Relaxed structures from a DFT study of O on N's site at the prismatic stacking fault on (11-20) in GaN (P63mc)

They can include metastable forms and reference structures, such as a clean host or a free molecule. Learned potentials proposed many of the starting structures, and made any amorphous part.

A guest at one site (Ga120N119O, charge +1), relaxed in r2SCAN:
240
Lattice="10.3685 0 0 0 11.0286 0 -2.5921 0 24.0629" pbc="T T T"
Ga 0.001 0.918 0.729
N 3.232 0.918 0.733
Ga 5.185 0.918 0.728
N 8.416 0.919 0.731
N 0.64 4.594 0.733
Ga 2.593 4.595 0.73
N 5.824 4.595 0.732
Ga 7.777 4.596 0.729
Ga 0.001 6.432 0.729
N 3.232 6.433 0.732
Ga 5.185 6.432 0.728
N 8.416 6.433 0.731
N 0.64 10.109 0.732
Ga 2.593 10.109 0.73
N 5.824 10.109 0.731
Ga 7.777 10.11 0.728
N 0.639 1.836 2.326
Ga 2.592 1.837 2.32
N 5.823 1.836 2.324
Ga 7.777 1.838 2.318
Ga 0 3.674 2.32
N 3.231 3.674 2.327
Ga 5.185 3.674 2.319
N 8.416 3.676 2.324
N 0.639 7.35 2.325
Ga 2.592 7.351 2.319
N 5.823 7.351 2.324
Ga 7.777 7.352 2.319
Ga 0 9.188 2.319
N 3.231 9.189 2.326
Ga 5.184 9.188 2.318
N 8.415 9.19 2.324
Ga -0.002 0.914 3.91
N 3.23 0.916 3.92
Ga 5.184 0.915 3.907
N 8.414 0.919 3.916
N 0.638 4.591 3.918
Ga 2.591 4.594 3.911
N 5.822 4.592 3.917
Ga 7.776 4.596 3.909
Ga -0.002 6.429 3.909
N 3.23 6.431 3.917
Ga 5.184 6.43 3.909
N 8.414 6.433 3.915
N 0.638 10.106 3.917
Ga 2.59 10.106 3.911
N 5.821 10.106 3.916
Ga 7.775 10.109 3.909
N 0.637 1.831 5.514
Ga 2.588 1.839 5.496
N 5.82 1.833 5.51
Ga 7.775 1.841 5.498
Ga -0.003 3.671 5.503
N 3.229 3.674 5.516
Ga 5.183 3.672 5.501
N 8.413 3.678 5.51
N 0.636 7.345 5.511
Ga 2.588 7.349 5.5
N 5.82 7.347 5.509
Ga 7.774 7.352 5.501
Ga -0.005 9.182 5.499
N 3.227 9.189 5.515
Ga 5.182 9.183 5.498
N 8.412 9.192 5.509
Ga -0.011 0.902 7.086
N 3.229 0.915 7.11
Ga 5.182 0.901 7.079
N 8.408 0.926 7.102
N 0.636 4.581 7.105
Ga 2.584 4.603 7.091
N 5.818 4.585 7.101
Ga 7.771 4.606 7.088
Ga -0.008 6.418 7.089
N 3.229 6.435 7.102
Ga 5.181 6.421 7.088
N 8.41 6.439 7.099
N 0.63 10.098 7.101
Ga 2.576 10.112 7.087
N 5.817 10.099 7.099
Ga 7.769 10.118 7.086
Ga 2.576 1.872 8.64
N 0.655 1.823 8.693
N 5.812 1.834 8.679
Ga 7.775 1.86 8.685
Ga -0.006 3.661 8.698
N 3.238 3.665 8.701
Ga 5.185 3.67 8.695
N 8.42 3.678 8.683
N 0.644 7.347 8.681
N 5.826 7.348 8.682
Ga 2.586 7.357 8.686
Ga 7.771 7.364 8.692
Ga -0.014 9.164 8.683
N 3.235 9.202 8.693
Ga 5.184 9.167 8.684
N 8.414 9.194 8.683
Ga -0.01 0.934 10.243
Ga 5.267 0.932 10.241
O 3.26 0.984 10.238
N 8.419 0.975 10.246
Ga 7.78 4.583 10.246
Ga -0.001 6.448 10.244
Ga 5.187 6.448 10.245
N 3.243 6.496 10.249
N 8.427 6.491 10.248
N 5.822 10.061 10.244
Ga 7.78 10.09 10.242
N 0.65 4.538 10.251
N 5.837 4.539 10.251
Ga 2.588 4.588 10.251
N 0.644 10.048 10.251
Ga 2.553 9.972 10.275
Ga 7.778 0.94 12.101
N 0.655 0.984 12.082
N 5.817 0.984 12.089
N 3.245 4.539 12.093
N 8.427 4.541 12.094
Ga -0.002 4.587 12.101
Ga 5.188 4.587 12.102
Ga 2.591 6.446 12.102
N 0.651 6.495 12.091
N 5.835 6.495 12.091
Ga 7.778 6.45 12.099
Ga -0.019 10.093 12.104
N 3.242 10.078 12.067
Ga 5.2 10.095 12.102
N 8.414 10.059 12.093
Ga 2.564 0.892 12.166
Ga -0.006 7.372 13.649
Ga 5.182 7.37 13.65
N 3.238 1.838 13.656
N 8.418 1.836 13.656
Ga -0.008 1.868 13.654
Ga 5.183 1.87 13.659
N 0.643 3.685 13.659
Ga 2.585 3.669 13.65
N 5.828 3.686 13.661
Ga 7.773 3.666 13.652
N 3.236 7.36 13.651
N 8.419 7.353 13.659
N 0.643 9.203 13.654
Ga 2.583 9.173 13.655
N 5.822 9.201 13.657
Ga 7.77 9.172 13.656
N 0.633 0.932 15.237
N 5.818 0.932 15.238
N 3.227 4.593 15.239
N 8.411 4.591 15.242
N 0.635 6.448 15.239
N 5.819 6.447 15.241
N 3.225 10.109 15.232
N 8.409 10.105 15.24
Ga 2.582 0.914 15.265
Ga 7.77 0.911 15.255
Ga -0.007 4.613 15.254
Ga 5.179 4.613 15.255
Ga 2.585 6.428 15.251
Ga 7.77 6.426 15.253
Ga -0.009 10.126 15.254
Ga 5.178 10.126 15.255
Ga -0.003 1.847 16.84
N 3.23 1.842 16.832
Ga 5.184 1.847 16.841
N 8.413 1.839 16.831
N 0.637 3.684 16.832
Ga 2.589 3.681 16.839
N 5.821 3.684 16.832
Ga 7.775 3.678 16.84
Ga -0.003 7.359 16.839
N 3.229 7.354 16.829
Ga 5.183 7.359 16.839
N 8.413 7.353 16.832
N 0.637 9.198 16.83
Ga 2.589 9.191 16.838
N 5.82 9.198 16.83
Ga 7.774 9.19 16.841
N 0.638 0.924 18.424
Ga 2.591 0.922 18.432
N 5.822 0.924 18.425
Ga 7.776 0.921 18.431
N -1.954 4.597 18.426
Ga -0.001 4.601 18.431
N 3.23 4.598 18.425
Ga 5.184 4.601 18.432
N 0.638 6.438 18.425
Ga 2.591 6.436 18.43
N 5.822 6.438 18.425
Ga 7.776 6.435 18.431
N -1.954 10.111 18.425
Ga -0.001 10.114 18.431
N 3.23 10.112 18.422
Ga 5.184 10.115 18.431
N -1.953 1.84 20.018
Ga 0 1.841 20.021
N 3.232 1.841 20.017
Ga 5.185 1.842 20.021
N 0.639 3.679 20.018
Ga 2.592 3.679 20.021
N 5.824 3.679 20.017
Ga 7.777 3.678 20.022
N -1.953 7.354 20.018
Ga 0 7.356 20.021
N 3.231 7.355 20.017
Ga 5.185 7.356 20.021
N 0.639 9.194 20.016
Ga 2.592 9.192 20.02
N 5.823 9.194 20.017
Ga 7.777 9.192 20.021
N 0.64 0.921 21.61
Ga 2.593 0.92 21.611
N 5.824 0.921 21.61
Ga 7.778 0.92 21.612
N -1.952 4.596 21.611
Ga 0.001 4.597 21.612
N 3.232 4.597 21.61
Ga 5.185 4.597 21.612
N 0.64 6.435 21.61
Ga 2.593 6.435 21.61
N 5.824 6.435 21.609
Ga 7.777 6.434 21.611
N -1.952 10.111 21.61
Ga 0.001 10.111 21.611
N 3.232 10.111 21.609
Ga 5.185 10.112 21.611
N -1.952 1.838 23.203
Ga 0.001 1.839 23.202
N 3.232 1.839 23.202
Ga 5.186 1.839 23.201
N 0.64 3.677 23.203
Ga 2.593 3.676 23.201
N 5.824 3.677 23.202
Ga 7.778 3.676 23.202
N -1.952 7.353 23.203
Ga 0.001 7.353 23.202
N 3.232 7.353 23.202
Ga 5.185 7.353 23.201
N 0.64 9.191 23.202
Ga 2.593 9.191 23.2
N 5.824 9.191 23.202
Ga 7.778 9.19 23.201

A guest at one site (Ga120N119O, charge +1), relaxed in r2SCAN:
240
Lattice="10.3685 0 0 0 11.0286 0 -2.5921 0 24.0629" pbc="T T T"
Ga -0.002 0.917 0.726
N 3.23 0.918 0.732
Ga 5.183 0.917 0.726
N 8.414 0.918 0.732
N 0.638 4.594 0.733
Ga 2.591 4.595 0.726
N 5.822 4.595 0.732
Ga 7.776 4.596 0.726
Ga -0.001 6.432 0.727
N 3.23 6.432 0.733
Ga 5.183 6.432 0.727
N 8.414 6.433 0.732
N 0.638 10.108 0.732
Ga 2.591 10.109 0.727
N 5.822 10.108 0.732
Ga 7.775 10.109 0.727
N 0.636 1.837 2.324
Ga 2.588 1.836 2.316
N 5.82 1.837 2.324
Ga 7.774 1.838 2.316
Ga -0.004 3.674 2.316
N 3.229 3.674 2.326
Ga 5.183 3.674 2.315
N 8.412 3.676 2.324
N 0.637 7.351 2.326
Ga 2.589 7.353 2.317
N 5.82 7.351 2.325
Ga 7.774 7.353 2.317
Ga -0.003 9.189 2.317
N 3.229 9.19 2.326
Ga 5.182 9.189 2.317
N 8.413 9.19 2.324
Ga -0.007 0.914 3.905
N 3.227 0.92 3.917
Ga 5.181 0.915 3.905
N 8.41 0.92 3.915
N 0.635 4.593 3.919
Ga 2.586 4.598 3.898
N 5.818 4.594 3.916
Ga 7.772 4.598 3.905
Ga -0.006 6.433 3.909
N 3.226 6.433 3.92
Ga 5.181 6.433 3.908
N 8.411 6.434 3.916
N 0.635 10.107 3.917
Ga 2.587 10.109 3.908
N 5.819 10.107 3.916
Ga 7.772 10.109 3.908
N 0.629 1.835 5.508
Ga 2.577 1.835 5.493
N 5.816 1.834 5.507
Ga 7.771 1.838 5.499
Ga -0.013 3.669 5.495
N 3.227 3.673 5.517
Ga 5.183 3.668 5.492
N 8.405 3.68 5.51
N 0.634 7.348 5.512
N 5.816 7.348 5.51
Ga 2.585 7.363 5.497
Ga 7.771 7.357 5.499
Ga -0.007 9.188 5.502
N 3.227 9.195 5.513
Ga 5.182 9.188 5.501
N 8.409 9.193 5.509
Ga 2.554 4.649 7.015
Ga -0.016 0.904 7.083
N 3.225 0.939 7.099
Ga 5.18 0.902 7.081
N 8.405 0.926 7.098
N 0.635 4.585 7.104
N 5.799 4.588 7.098
Ga 7.769 4.61 7.085
Ga -0.017 6.432 7.094
N 3.225 6.437 7.109
Ga 5.18 6.434 7.093
N 8.404 6.44 7.099
N 0.632 10.104 7.1
Ga 2.58 10.114 7.091
N 5.815 10.102 7.099
Ga 7.767 10.116 7.091
N 0.644 1.841 8.677
Ga 2.56 1.781 8.692
N 5.813 1.833 8.677
Ga 7.775 1.848 8.692
Ga -0.019 3.657 8.691
O 3.234 3.683 8.678
Ga 5.263 3.656 8.688
N 8.408 3.681 8.679
N 0.64 7.349 8.684
N 5.825 7.35 8.684
Ga 2.58 7.378 8.698
Ga 7.772 7.373 8.696
Ga -0.008 9.178 8.697
N 3.234 9.2 8.687
Ga 5.181 9.178 8.697
N 8.418 9.196 8.683
N 8.425 0.979 10.247
N 0.66 4.525 10.238
N 5.818 4.539 10.248
Ga -0.002 6.454 10.248
N 3.242 6.466 10.233
Ga 5.189 6.455 10.248
N 8.426 6.483 10.246
N 0.653 10.062 10.246
N 5.834 10.061 10.247
Ga 7.778 10.095 10.248
Ga -0.005 0.938 10.253
Ga 5.193 0.937 10.256
N 3.249 1.011 10.257
Ga 2.571 4.603 10.29
Ga 7.779 4.58 10.251
Ga 2.591 10.095 10.255
Ga 2.589 0.939 12.112
Ga 7.781 0.934 12.105
N 0.651 0.981 12.093
N 5.839 0.98 12.095
N 3.248 4.532 12.096
N 8.428 4.535 12.09
Ga 0 4.578 12.106
Ga 5.19 4.583 12.113
Ga 7.781 6.449 12.103
N 0.654 6.484 12.087
Ga 2.596 6.455 12.11
N 5.835 6.487 12.09
Ga 0.002 10.098 12.102
N 3.247 10.064 12.088
Ga 5.191 10.099 12.104
N 8.429 10.055 12.091
Ga -0.002 7.371 13.649
Ga 2.591 9.179 13.649
N 3.239 1.835 13.664
N 8.422 1.834 13.662
Ga -0.004 1.857 13.655
Ga 5.183 1.857 13.655
N 0.646 3.682 13.66
Ga 2.587 3.654 13.661
N 5.831 3.682 13.662
Ga 7.776 3.656 13.654
N 8.423 7.348 13.657
N 3.241 7.352 13.656
Ga 5.187 7.373 13.652
N 0.647 9.195 13.656
N 5.831 9.196 13.658
Ga 7.776 9.174 13.65
N 0.637 0.927 15.242
N 5.821 0.927 15.243
N 3.23 4.59 15.241
N 8.414 4.588 15.241
N 0.637 6.443 15.239
N 5.822 6.443 15.24
N 3.23 10.102 15.24
N 8.414 10.101 15.241
Ga 2.587 0.907 15.257
Ga 7.772 0.907 15.254
Ga -0.005 4.609 15.255
Ga 5.181 4.609 15.256
Ga 2.587 6.424 15.254
Ga 7.773 6.422 15.253
Ga -0.004 10.121 15.252
Ga 5.181 10.122 15.253
Ga 0 1.841 16.839
N 3.231 1.836 16.834
Ga 5.184 1.842 16.84
N 8.415 1.835 16.833
N 0.639 3.68 16.832
Ga 2.592 3.674 16.84
N 5.823 3.68 16.833
Ga 7.776 3.673 16.839
N 8.415 7.349 16.832
Ga 0 7.356 16.838
N 3.231 7.35 16.832
Ga 5.185 7.357 16.839
N 0.639 9.194 16.832
Ga 2.592 9.188 16.838
N 5.823 9.194 16.833
Ga 7.777 9.187 16.838
N 0.639 0.92 18.426
Ga 2.592 0.918 18.43
N 5.824 0.92 18.427
Ga 7.777 0.917 18.43
N -1.953 4.594 18.426
Ga 0 4.597 18.43
N 3.232 4.595 18.426
Ga 5.185 4.597 18.43
N 0.639 6.435 18.425
Ga 2.592 6.432 18.429
N 5.824 6.435 18.426
Ga 7.777 6.432 18.429
N -1.953 10.108 18.426
Ga 0 10.111 18.429
N 3.231 10.108 18.425
Ga 5.185 10.111 18.429
N -1.952 1.837 20.019
Ga 0.001 1.839 20.02
N 3.232 1.838 20.019
Ga 5.185 1.839 20.02
N 0.64 3.676 20.018
Ga 2.593 3.675 20.019
N 5.824 3.677 20.019
Ga 7.777 3.675 20.02
N -1.952 7.352 20.018
Ga 0.001 7.353 20.019
N 3.232 7.352 20.018
Ga 5.185 7.353 20.019
N 0.64 9.191 20.018
Ga 2.593 9.19 20.019
N 5.824 9.191 20.018
Ga 7.777 9.189 20.019
N 0.64 0.919 21.611
Ga 2.593 0.918 21.609
N 5.824 0.919 21.611
Ga 7.777 0.918 21.609
N -1.952 4.595 21.611
Ga 0 4.595 21.609
N 3.232 4.595 21.611
Ga 5.185 4.596 21.609
N 0.64 6.433 21.611
Ga 2.593 6.432 21.609
N 5.824 6.433 21.61
Ga 7.777 6.432 21.609
N -1.953 10.109 21.611
Ga 0 10.109 21.609
N 3.232 10.109 21.61
Ga 5.185 10.11 21.609
N -1.953 1.837 23.203
Ga 0 1.838 23.199
N 3.231 1.837 23.203
Ga 5.184 1.838 23.199
N 0.639 3.675 23.204
Ga 2.592 3.675 23.199
N 5.823 3.676 23.203
Ga 7.776 3.675 23.199
N -1.953 7.351 23.204
Ga 0 7.352 23.2
N 3.231 7.352 23.203
Ga 5.184 7.353 23.199
N 0.639 9.19 23.203
Ga 2.592 9.189 23.199
N 5.823 9.19 23.203
Ga 7.776 9.189 23.199

A guest at one site (Ga120N119O, charge +1), relaxed in r2SCAN:
240
Lattice="10.3685 0 0 0 11.0286 0 -2.5921 0 24.0629" pbc="T T T"
Ga -0.003 0.918 0.725
N 3.23 0.917 0.735
Ga 5.184 0.918 0.723
N 8.413 0.919 0.732
N 0.637 4.594 0.733
Ga 2.59 4.596 0.725
N 5.821 4.594 0.732
Ga 7.775 4.596 0.724
Ga -0.002 6.432 0.725
N 3.23 6.433 0.733
Ga 5.183 6.432 0.724
N 8.414 6.433 0.731
N 0.637 10.109 0.732
Ga 2.589 10.108 0.724
N 5.821 10.109 0.731
Ga 7.774 10.109 0.724
N 0.636 1.837 2.328
Ga 2.587 1.84 2.309
N 5.818 1.838 2.325
Ga 7.773 1.84 2.314
Ga -0.005 3.677 2.317
N 3.227 3.675 2.328
Ga 5.181 3.677 2.316
N 8.411 3.677 2.324
N 0.636 7.351 2.324
Ga 2.588 7.352 2.315
N 5.82 7.351 2.323
Ga 7.773 7.352 2.316
Ga -0.006 9.187 2.313
N 3.228 9.191 2.326
Ga 5.182 9.188 2.313
N 8.411 9.191 2.324
Ga -0.012 0.914 3.904
N 3.227 0.915 3.927
Ga 5.183 0.913 3.901
N 8.406 0.922 3.917
N 0.634 4.593 3.918
Ga 2.585 4.603 3.905
N 5.817 4.593 3.916
Ga 7.772 4.598 3.907
Ga -0.007 6.434 3.909
N 3.227 6.436 3.918
Ga 5.182 6.433 3.908
N 8.41 6.435 3.915
N 0.63 10.108 3.915
Ga 2.578 10.106 3.901
N 5.817 10.108 3.914
Ga 7.771 10.109 3.907
Ga 2.56 1.879 5.439
N 0.637 1.831 5.516
N 5.8 1.835 5.509
Ga 7.772 1.844 5.499
Ga -0.013 3.682 5.505
N 3.226 3.674 5.519
Ga 5.183 3.685 5.504
N 8.405 3.678 5.508
N 0.633 7.353 5.509
Ga 2.583 7.35 5.501
N 5.815 7.351 5.508
Ga 7.77 7.352 5.503
Ga -0.013 9.186 5.497
N 3.226 9.207 5.509
Ga 5.183 9.184 5.494
N 8.405 9.195 5.51
Ga -0.022 0.909 7.094
O 3.224 0.926 7.096
Ga 5.258 0.908 7.094
N 8.399 0.928 7.098
N 0.628 4.589 7.098
Ga 2.574 4.617 7.093
N 5.815 4.589 7.098
Ga 7.767 4.61 7.093
Ga -0.013 6.427 7.093
N 3.224 6.445 7.097
Ga 5.177 6.426 7.093
N 8.407 6.442 7.098
Ga 2.557 10.047 7.094
N 0.636 10.111 7.098
N 5.8 10.102 7.098
Ga 7.769 10.115 7.094
N 0.645 1.83 8.674
N 5.811 1.834 8.678
Ga 7.773 1.861 8.701
Ga -0.012 3.668 8.696
N 3.237 3.68 8.671
Ga 5.185 3.67 8.696
N 8.415 3.681 8.68
N 5.826 7.348 8.68
N 0.643 7.35 8.679
Ga 2.585 7.365 8.698
Ga 7.772 7.367 8.697
Ga -0.012 9.169 8.704
N 3.237 9.207 8.679
Ga 5.184 9.167 8.706
N 8.415 9.197 8.679
Ga 2.557 1.902 8.774
N 3.25 0.958 10.234
N 8.425 0.976 10.246
N 0.655 4.537 10.245
N 5.837 4.539 10.247
Ga 0.002 6.45 10.25
N 3.248 6.495 10.246
N 8.43 6.49 10.247
N 0.648 10.053 10.247
N 5.837 10.054 10.248
Ga -0.006 0.929 10.252
Ga 5.193 0.927 10.254
Ga 2.595 4.593 10.251
Ga 7.78 4.583 10.251
Ga 5.192 6.45 10.251
Ga 2.585 10.084 10.257
Ga 7.779 10.092 10.252
Ga 2.594 0.926 12.109
Ga 7.78 0.934 12.106
N 0.655 0.977 12.089
N 5.837 0.976 12.092
N 3.248 4.54 12.09
N 8.432 4.539 12.092
Ga 0.005 4.582 12.103
Ga 5.19 4.582 12.104
Ga 2.597 6.45 12.106
Ga 7.782 6.449 12.104
N 0.655 6.49 12.091
N 5.84 6.49 12.092
Ga 0.001 10.094 12.107
N 3.246 10.053 12.091
Ga 5.191 10.093 12.107
N 8.429 10.054 12.093
Ga 2.592 3.659 13.649
N 3.24 1.833 13.656
N 8.424 1.834 13.66
Ga -0.001 1.858 13.651
Ga 5.184 1.858 13.652
N 0.648 3.681 13.659
N 5.832 3.681 13.66
Ga 7.777 3.659 13.651
N 3.241 7.349 13.66
N 8.425 7.348 13.66
Ga 0 7.37 13.651
Ga 5.185 7.37 13.652
N 0.648 9.195 13.66
Ga 2.591 9.171 13.653
N 5.832 9.195 13.661
Ga 7.776 9.171 13.652
N 0.638 0.927 15.24
N 5.823 0.927 15.241
N 3.231 4.587 15.24
N 8.415 4.587 15.242
N 0.639 6.441 15.241
N 5.823 6.441 15.242
N 3.231 10.102 15.241
N 8.415 10.102 15.242
Ga 2.589 0.908 15.252
Ga 7.773 0.908 15.252
Ga -0.003 4.607 15.252
Ga 5.182 4.607 15.252
Ga 2.589 6.421 15.252
Ga 7.774 6.421 15.252
Ga -0.003 10.122 15.253
Ga 5.181 10.122 15.253
Ga 0.001 1.841 16.837
N 3.232 1.835 16.832
Ga 5.186 1.842 16.837
N 8.416 1.835 16.833
N 0.64 3.679 16.833
Ga 2.593 3.673 16.836
N 5.824 3.679 16.833
Ga 7.778 3.673 16.837
N 3.232 7.349 16.833
N 8.416 7.349 16.833
Ga 0.001 7.355 16.837
Ga 5.185 7.355 16.837
N 0.64 9.193 16.833
Ga 2.593 9.187 16.837
N 5.824 9.193 16.833
Ga 7.777 9.187 16.837
N 0.64 0.92 18.426
Ga 2.593 0.917 18.427
N 5.825 0.92 18.426
Ga 7.778 0.917 18.428
N -1.952 4.594 18.427
Ga 0.001 4.597 18.428
N 3.232 4.594 18.426
Ga 5.186 4.597 18.427
N 0.64 6.434 18.426
Ga 2.593 6.432 18.427
N 5.825 6.434 18.426
Ga 7.778 6.432 18.428
N -1.952 10.108 18.427
Ga 0.001 10.111 18.428
N 3.232 10.108 18.426
Ga 5.186 10.111 18.428
N -1.952 1.837 20.019
Ga 0.001 1.839 20.018
N 3.232 1.838 20.018
Ga 5.186 1.839 20.017
N 0.64 3.676 20.019
Ga 2.593 3.675 20.017
N 5.825 3.676 20.018
Ga 7.778 3.675 20.018
N -1.952 7.352 20.019
Ga 0.001 7.353 20.017
N 3.232 7.352 20.018
Ga 5.186 7.353 20.017
N 0.64 9.19 20.018
Ga 2.593 9.189 20.017
N 5.825 9.191 20.018
Ga 7.778 9.189 20.017
N 0.64 0.919 21.612
Ga 2.593 0.918 21.607
N 5.824 0.919 21.611
Ga 7.777 0.918 21.608
N -1.952 4.595 21.611
Ga 0.001 4.595 21.608
N 3.232 4.595 21.611
Ga 5.185 4.596 21.607
N 0.64 6.433 21.611
Ga 2.593 6.432 21.607
N 5.824 6.433 21.61
Ga 7.777 6.432 21.607
N -1.952 10.109 21.611
Ga 0 10.109 21.607
N 3.232 10.109 21.61
Ga 5.185 10.11 21.607
N -1.953 1.837 23.204
Ga -0.001 1.838 23.197
N 3.231 1.838 23.203
Ga 5.184 1.839 23.197
N 0.639 3.675 23.204
Ga 2.592 3.676 23.197
N 5.823 3.676 23.203
Ga 7.776 3.675 23.198
N -1.953 7.352 23.203
Ga -0.001 7.352 23.197
N 3.231 7.352 23.202
Ga 5.184 7.352 23.197
N 0.639 9.19 23.203
Ga 2.592 9.189 23.196
N 5.823 9.19 23.203
Ga 7.776 9.189 23.197

A guest at one site (Ga120N119O, charge +1), relaxed in r2SCAN:
240
Lattice="10.3685 0 0 0 11.0286 0 -2.5921 0 24.0629" pbc="T T T"
Ga -0.006 0.916 0.721
N 3.228 0.919 0.734
Ga 5.182 0.916 0.721
N 8.411 0.919 0.732
N 0.636 4.595 0.735
Ga 2.587 4.597 0.717
N 5.819 4.595 0.733
Ga 7.773 4.597 0.722
Ga -0.005 6.434 0.725
N 3.227 6.433 0.736
Ga 5.182 6.434 0.724
N 8.412 6.434 0.732
N 0.636 10.109 0.733
Ga 2.588 10.109 0.723
N 5.82 10.109 0.731
Ga 7.773 10.109 0.724
N 0.63 1.838 2.323
Ga 2.578 1.834 2.309
N 5.817 1.838 2.322
Ga 7.772 1.837 2.315
Ga -0.012 3.672 2.312
N 3.227 3.672 2.335
Ga 5.184 3.671 2.309
N 8.406 3.678 2.325
N 0.634 7.351 2.327
Ga 2.585 7.36 2.313
N 5.817 7.352 2.325
Ga 7.772 7.355 2.315
Ga -0.006 9.192 2.317
N 3.228 9.193 2.327
Ga 5.183 9.192 2.316
N 8.41 9.192 2.324
Ga 2.559 4.637 3.845
Ga -0.013 0.917 3.905
N 3.226 0.934 3.915
Ga 5.183 0.915 3.903
N 8.405 0.922 3.916
N 0.637 4.591 3.922
N 5.8 4.594 3.915
Ga 7.773 4.6 3.906
Ga -0.013 6.442 3.913
N 3.226 6.431 3.926
Ga 5.183 6.444 3.912
N 8.405 6.434 3.915
N 0.633 10.112 3.916
Ga 2.583 10.106 3.909
N 5.816 10.11 3.915
Ga 7.77 10.108 3.911
N 0.636 1.844 5.508
Ga 2.559 1.765 5.506
N 5.8 1.837 5.508
Ga 7.773 1.835 5.506
Ga -0.018 3.675 5.506
O 3.223 3.681 5.508
Ga 5.264 3.674 5.506
N 8.399 3.68 5.508
N 0.629 7.352 5.508
Ga 2.577 7.366 5.507
N 5.816 7.352 5.508
Ga 7.771 7.358 5.507
Ga -0.01 9.193 5.507
N 3.224 9.198 5.508
Ga 5.18 9.192 5.507
N 8.407 9.195 5.508
Ga -0.015 0.906 7.103
N 3.226 0.941 7.097
Ga 5.18 0.904 7.105
N 8.405 0.929 7.096
N 0.637 4.584 7.09
N 5.8 4.588 7.097
Ga 7.77 4.61 7.102
Ga -0.015 6.431 7.095
N 3.226 6.438 7.087
Ga 5.181 6.434 7.096
N 8.405 6.441 7.098
N 0.633 10.106 7.097
Ga 2.581 10.116 7.1
N 5.816 10.104 7.098
Ga 7.768 10.118 7.097
Ga 2.557 4.648 7.164
N 0.641 1.833 8.681
N 5.828 1.833 8.681
Ga 2.58 1.852 8.708
Ga 7.773 1.855 8.702
Ga -0.01 3.653 8.706
N 3.237 3.676 8.668
Ga 5.185 3.653 8.708
N 8.417 3.683 8.678
N 0.645 7.347 8.677
N 5.828 7.347 8.679
Ga 2.587 7.378 8.706
Ga 7.773 7.373 8.703
Ga -0.005 9.174 8.7
N 3.238 9.198 8.678
Ga 5.184 9.174 8.701
N 8.421 9.196 8.68
N 3.248 0.976 10.247
N 8.431 0.975 10.248
N 0.656 4.539 10.244
N 5.839 4.541 10.246
N 3.247 6.485 10.243
N 8.432 6.489 10.247
N 0.656 10.053 10.247
N 5.84 10.053 10.248
Ga 0.003 0.931 10.253
Ga 5.191 0.932 10.253
Ga 2.596 4.58 10.256
Ga 7.782 4.582 10.252
Ga 5.19 6.449 10.251
Ga 0.004 6.45 10.25
Ga 2.596 10.094 10.252
Ga 7.782 10.094 10.251
Ga 2.598 0.932 12.105
Ga 7.783 0.933 12.104
N 0.657 0.974 12.093
N 5.841 0.975 12.094
N 3.25 4.536 12.091
N 8.433 4.538 12.092
Ga 0.006 4.581 12.103
Ga 5.193 4.581 12.104
Ga 2.599 6.448 12.103
Ga 7.784 6.449 12.104
N 0.657 6.489 12.091
N 5.841 6.489 12.092
Ga 0.007 10.093 12.104
N 3.25 10.053 12.092
Ga 5.192 10.094 12.104
N 8.433 10.053 12.093
Ga 0.002 7.37 13.65
Ga 2.594 9.171 13.65
N 3.242 1.833 13.66
N 8.426 1.833 13.661
Ga 0.001 1.856 13.65
Ga 5.186 1.856 13.651
N 0.65 3.68 13.659
Ga 2.593 3.656 13.65
N 5.834 3.68 13.66
Ga 7.778 3.657 13.65
N 3.242 7.347 13.659
N 8.426 7.347 13.661
Ga 5.186 7.371 13.65
N 0.65 9.194 13.66
N 5.834 9.194 13.661
Ga 7.778 9.171 13.65
N 0.64 0.926 15.242
N 5.824 0.926 15.242
N 3.232 4.586 15.241
N 8.416 4.587 15.242
N 0.64 6.44 15.242
N 5.824 6.441 15.242
N 3.232 10.101 15.242
N 8.416 10.101 15.242
Ga 2.59 0.906 15.251
Ga 7.775 0.906 15.251
Ga -0.002 4.606 15.251
Ga 5.183 4.606 15.251
Ga 2.59 6.421 15.25
Ga 7.775 6.421 15.251
Ga -0.002 10.121 15.251
Ga 5.183 10.121 15.251
Ga 0.002 1.84 16.835
N 3.233 1.834 16.833
Ga 5.186 1.841 16.835
N 8.417 1.834 16.834
N 0.641 3.678 16.834
Ga 2.594 3.672 16.835
N 5.825 3.678 16.834
Ga 7.778 3.672 16.835
N 3.233 7.348 16.833
N 8.417 7.349 16.834
Ga 0.002 7.355 16.835
Ga 5.186 7.355 16.835
N 0.641 9.193 16.834
Ga 2.594 9.186 16.835
N 5.825 9.193 16.834
Ga 7.778 9.187 16.835
N 0.641 0.919 18.427
Ga 2.594 0.917 18.426
N 5.825 0.92 18.427
Ga 7.778 0.917 18.426
N -1.951 4.593 18.427
Ga 0.002 4.596 18.426
N 3.233 4.593 18.427
Ga 5.186 4.596 18.426
N 0.641 6.434 18.427
Ga 2.594 6.431 18.426
N 5.825 6.434 18.427
Ga 7.778 6.431 18.426
N -1.952 10.107 18.427
Ga 0.001 10.11 18.426
N 3.233 10.107 18.427
Ga 5.186 10.11 18.426
N -1.952 1.837 20.019
Ga 0.001 1.838 20.016
N 3.232 1.837 20.018
Ga 5.185 1.838 20.015
N 0.64 3.676 20.02
Ga 2.593 3.675 20.015
N 5.824 3.676 20.019
Ga 7.777 3.675 20.016
N -1.952 7.351 20.019
Ga 0.001 7.352 20.016
N 3.232 7.351 20.019
Ga 5.185 7.353 20.016
N 0.64 9.19 20.019
Ga 2.593 9.189 20.015
N 5.824 9.19 20.019
Ga 7.777 9.189 20.016
N 0.639 0.918 21.612
Ga 2.592 0.917 21.605
N 5.823 0.919 21.611
Ga 7.776 0.917 21.605
N -1.953 4.594 21.612
Ga 0 4.595 21.606
N 3.231 4.595 21.611
Ga 5.184 4.596 21.605
N 0.639 6.432 21.613
Ga 2.592 6.432 21.606
N 5.823 6.433 21.611
Ga 7.776 6.432 21.606
N -1.953 10.109 21.611
Ga 0 10.109 21.606
N 3.231 10.109 21.611
Ga 5.184 10.109 21.606
N -1.955 1.838 23.203
Ga -0.003 1.836 23.195
N 3.229 1.838 23.202
Ga 5.183 1.838 23.196
N 0.638 3.674 23.206
Ga 2.592 3.675 23.195
N 5.821 3.676 23.204
Ga 7.774 3.675 23.196
N -1.954 7.351 23.204
Ga -0.002 7.353 23.196
N 3.229 7.352 23.203
Ga 5.183 7.353 23.196
N 0.638 9.19 23.204
Ga 2.591 9.189 23.196
N 5.822 9.19 23.203
Ga 7.774 9.189 23.196
